Relaxed point defects in Hf8RuTe6 (Pmmn)

Each is one defect in a periodic cell, named by the atoms that it adds and removes. Nearby atoms may have rearranged, and its site needn't be the most stable one. Unless it was free, the lattice is the bulk crystal's, which may come from another functional.

One Hf vacancy (Hf47Ru6Te36), relaxed in r2SCAN:
89
Lattice="3.768 0 -7.7031 3.768 0 15.4062 0 -26.16 0" pbc="T T T"
Ru 2.744 -6.511 -5.522
Hf 2.713 -19.643 -4.319
Hf 2.747 -9.114 -3.466
Hf 2.816 -3.961 -3.496
Hf 2.834 -24.804 -3.357
Hf 4.727 -6.575 -3.393
Hf 2.839 -14.436 -3.307
Te 2.9 -11.825 -2.317
Te 2.831 -1.272 -2.223
Ru 4.71 -19.634 -2.149
Hf 2.791 -21.383 -1.747
Hf 2.787 -17.886 -1.746
Te 0.956 -23.766 -1.493
Te 4.71 -23.706 -1.518
Te 4.71 -15.566 -1.494
Te 0.954 -15.5 -1.457
Te 4.714 -8.702 -1.293
Te 0.944 -4.412 -1.254
Te 4.721 -4.417 -1.292
Te 0.921 -8.653 -1.249
Hf 2.854 -6.545 -0.504
Hf 0.892 -19.622 0.523
Hf 4.732 -19.63 0.494
Te 2.822 -21.746 1.253
Te 2.834 -17.519 1.265
Te 2.815 -2.433 1.492
Te 2.764 -10.558 1.597
Hf 4.723 -8.388 1.7
Hf 0.941 -8.267 1.733
Hf 4.74 -4.693 1.708
Hf 0.949 -4.81 1.759
Te 0.941 -24.885 2.217
Te 4.704 -24.909 2.202
Ru 2.921 -6.519 2.162
Te 0.937 -14.422 2.318
Te 4.694 -14.31 2.251
Hf 4.676 -11.668 3.331
Hf 0.942 -1.364 3.346
Hf 4.704 -1.359 3.345
Hf 2.928 -19.645 3.382
Hf 0.943 -22.177 3.498
Hf 4.743 -22.242 3.477
Hf 0.943 -17.158 3.514
Hf 4.733 -17.024 3.492
Hf 6.596 -9.151 4.21
Hf 2.906 -9.123 4.225
Hf 2.841 -3.951 4.196
Hf 6.594 -3.906 4.206
Hf 2.819 -24.8 4.34
Hf 6.591 -24.801 4.337
Hf 4.789 -6.532 4.31
Hf 6.592 -14.48 4.373
Hf 2.811 -14.445 4.381
Te 6.586 -11.851 5.446
Te 2.739 -11.832 5.354
Ru 4.825 -19.633 5.531
Te 2.824 -1.264 5.475
Te 6.593 -1.247 5.481
Hf 2.862 -21.384 5.944
Hf 2.869 -17.886 5.944
Hf 6.589 -21.518 5.99
Hf 6.586 -17.754 5.995
Te 4.693 -23.766 6.206
Te 4.693 -15.498 6.237
Te 4.732 -8.684 6.444
Te 4.702 -4.396 6.43
Hf 2.828 -6.555 7.178
Hf 6.574 -6.521 7.205
Hf 4.73 -19.633 8.215
Te 2.837 -21.77 8.939
Te 6.585 -21.782 8.985
Te 2.838 -17.48 8.953
Te 6.571 -17.482 8.996
Te 2.835 -10.674 9.178
Te 2.827 -2.386 9.178
Te 6.606 -2.439 9.204
Te 6.659 -10.558 9.319
Hf 4.707 -8.371 9.424
Hf 4.679 -4.702 9.424
Te 4.715 -24.916 9.916
Ru 2.815 -6.526 9.88
Te 4.726 -14.302 9.968
Hf 2.833 -19.625 11.068
Hf 4.746 -11.662 11.056
Hf 4.717 -1.367 11.056
Hf 4.672 -22.246 11.196
Hf 4.685 -17.017 11.212
Hf 4.626 -6.525 12.013
Ru 4.595 -19.633 13.261

One Te vacancy (Hf48Ru6Te35, net moment 0.1 μB), relaxed in r2SCAN:
89
Lattice="3.768 0 -7.7031 3.768 0 15.4062 0 -26.16 0" pbc="T T T"
Ru 2.715 -6.535 -5.495
Hf 2.701 -19.625 -4.346
Hf 3.126 -24.764 -3.528
Hf 2.846 -14.448 -3.356
Hf 2.806 -9.146 -3.446
Hf 2.816 -3.924 -3.446
Hf 4.654 -6.529 -3.332
Ru 4.707 -19.616 -2.153
Te 2.833 -11.835 -2.194
Te 2.817 -1.206 -2.161
Hf 2.766 -21.377 -1.764
Hf 2.776 -17.889 -1.766
Te 1.009 -23.826 -1.621
Te 4.706 -23.628 -1.466
Te 4.714 -15.567 -1.523
Te 0.96 -15.489 -1.502
Te 0.935 -8.675 -1.204
Te 4.716 -8.656 -1.219
Te 0.932 -4.389 -1.214
Te 4.713 -4.403 -1.21
Hf 2.817 -6.533 -0.464
Hf 0.878 -19.633 0.486
Hf 4.705 -19.647 0.478
Te 2.774 -21.763 1.245
Te 2.82 -17.515 1.24
Te 2.822 -10.608 1.541
Te 2.78 -2.475 1.537
Hf 0.909 -8.283 1.798
Hf 4.745 -8.286 1.785
Hf 0.906 -4.801 1.792
Hf 4.742 -4.777 1.786
Te 4.571 -24.942 2.162
Te 0.943 -14.366 2.214
Te 4.701 -14.327 2.211
Ru 2.833 -6.537 2.192
Hf 4.715 -22.224 3.428
Hf 2.928 -19.616 3.369
Hf 0.955 -11.729 3.377
Hf 4.698 -11.714 3.374
Hf 4.626 -1.375 3.362
Hf 0.946 -1.279 3.419
Hf 0.942 -22.089 3.515
Hf 0.941 -17.089 3.492
Hf 4.745 -17.009 3.466
Hf 2.514 -24.768 4.179
Hf 6.595 -24.756 4.198
Hf 2.824 -9.095 4.24
Hf 6.621 -9.149 4.247
Hf 2.813 -3.982 4.243
Hf 6.621 -3.907 4.24
Hf 2.809 -14.439 4.344
Hf 6.59 -14.446 4.339
Hf 4.785 -6.533 4.364
Te 6.587 -1.188 5.425
Ru 4.867 -19.639 5.511
Te 2.828 -11.81 5.506
Te 6.59 -11.837 5.504
Te 2.836 -1.233 5.536
Hf 6.594 -21.577 5.949
Hf 2.883 -21.377 5.925
Hf 2.879 -17.894 5.929
Hf 6.591 -17.724 5.976
Te 4.637 -23.812 6.057
Te 4.687 -15.489 6.199
Te 4.715 -8.685 6.458
Te 4.721 -4.368 6.454
Hf 2.869 -6.527 7.23
Hf 6.571 -6.532 7.221
Hf 4.771 -19.656 8.189
Te 2.844 -21.773 8.921
Te 2.842 -17.511 8.921
Te 6.633 -21.835 8.964
Te 6.582 -17.473 8.974
Te 2.814 -10.661 9.225
Te 6.613 -10.663 9.23
Te 2.813 -2.4 9.243
Te 6.652 -2.411 9.213
Hf 4.713 -8.409 9.461
Hf 4.719 -4.653 9.458
Te 4.837 -24.951 9.86
Te 4.717 -14.321 9.923
Ru 2.93 -6.525 9.901
Hf 2.846 -19.636 11.049
Hf 4.704 -22.242 11.149
Hf 4.714 -11.714 11.085
Hf 4.781 -1.369 11.071
Hf 4.674 -17.003 11.182
Hf 4.701 -6.535 12.079
Ru 4.562 -19.635 13.222
